Relaxed structures: In0.5Ga0.5P/In0.3125Al0.6875As0.625P0.375 on GaAs(001)

Each layer is strained to the substrate's lattice, and an alloy is one quasirandom cell.

A superlattice of the two layers (Al15As15Ga12In21P33), relaxed in r2SCAN:
96
Lattice="7.9917 0 0 0 7.9917 0 0 0 34.3404" pbc="T T T"
Ga 3.993 4.032 0.72
Ga 7.988 4.003 0.654
Ga 3.995 7.942 0.685
In 7.983 7.983 0.662
P 1.981 3.996 1.966
P 6.002 4.095 2.007
P 5.885 7.878 2.101
P 2.1 7.99 2.059
In 2.039 2.032 3.535
In 5.956 2.024 3.487
In 2.02 5.96 3.533
Ga 5.961 5.952 3.479
P 7.865 5.992 4.86
P 7.981 1.988 4.975
P 4.115 5.885 4.964
P 4.012 2.107 5.096
Ga 4.042 4.038 6.441
In 7.95 4.028 6.438
In 7.941 7.949 6.444
In 4.036 7.954 6.439
P 2.106 4.105 7.795
P 5.887 4 7.917
P 1.993 7.879 7.909
P 5.988 0.004 8.031
In 2.03 2.029 9.258
Ga 5.953 2.034 9.277
Ga 2.034 5.957 9.253
Ga 5.961 5.966 9.265
P 7.989 5.887 10.513
P 7.88 2.11 10.621
P 4.002 5.996 10.619
P 4.101 1.987 10.727
Ga 4.028 4.026 11.956
Ga 7.944 4.036 11.971
Ga 4.039 7.952 12.004
In 7.951 7.959 11.974
P 2.007 4.003 13.186
P 2.096 0.001 13.32
P 5.965 4.101 13.334
P 5.898 7.884 13.464
In 5.948 2.04 14.825
In 2.041 2.051 14.771
In 2.042 5.949 14.779
Ga 5.943 5.946 14.818
P 7.901 5.877 16.139
P 0.024 2.113 16.259
P 4.079 5.962 16.301
P 3.966 2.029 16.406
Al 7.991 4.034 17.613
In 0.009 7.954 17.568
Al 3.99 7.97 17.603
Al 3.995 4.023 17.701
P 6.028 3.996 18.935
P 1.961 4.112 18.993
As 5.908 0.01 19.053
As 2.086 7.881 19.112
In 1.955 2.072 20.524
Al 1.98 5.914 20.534
In 6.051 2.078 20.571
In 6.015 5.922 20.555
As 3.893 5.865 22.024
As 3.991 2.106 22.102
As 0.104 5.986 22.11
P 0.019 2.008 22.163
Al 0.02 0.043 23.496
Al 0.019 3.957 23.502
In 3.983 7.962 23.547
Al 3.984 4.006 23.555
As 1.994 3.982 24.944
As 6.003 3.993 24.922
As 6.113 0.01 25.035
As 1.881 0.015 25.06
Al 1.994 2.04 26.415
Al 6.002 2.041 26.415
Al 1.948 5.955 26.371
Al 6.05 5.959 26.371
P 3.983 2.017 27.746
P 0.015 2.13 27.715
P 0.007 5.862 27.704
As 3.995 5.989 27.733
Al 3.973 0.047 29.093
Al 3.983 3.963 29.139
In 0.031 7.986 29.074
Al 0.021 4.003 29.159
P 5.988 3.977 30.402
As 5.904 0.03 30.526
P 2.015 4.06 30.506
As 2.097 7.926 30.635
Al 2.035 5.908 31.997
In 5.953 5.919 32.004
In 1.992 2.077 32.109
In 6.007 2.086 32.07
As 0.096 5.889 33.458
P 7.973 2.104 33.622
As 3.896 5.96 33.576
As 4.021 2.013 33.719
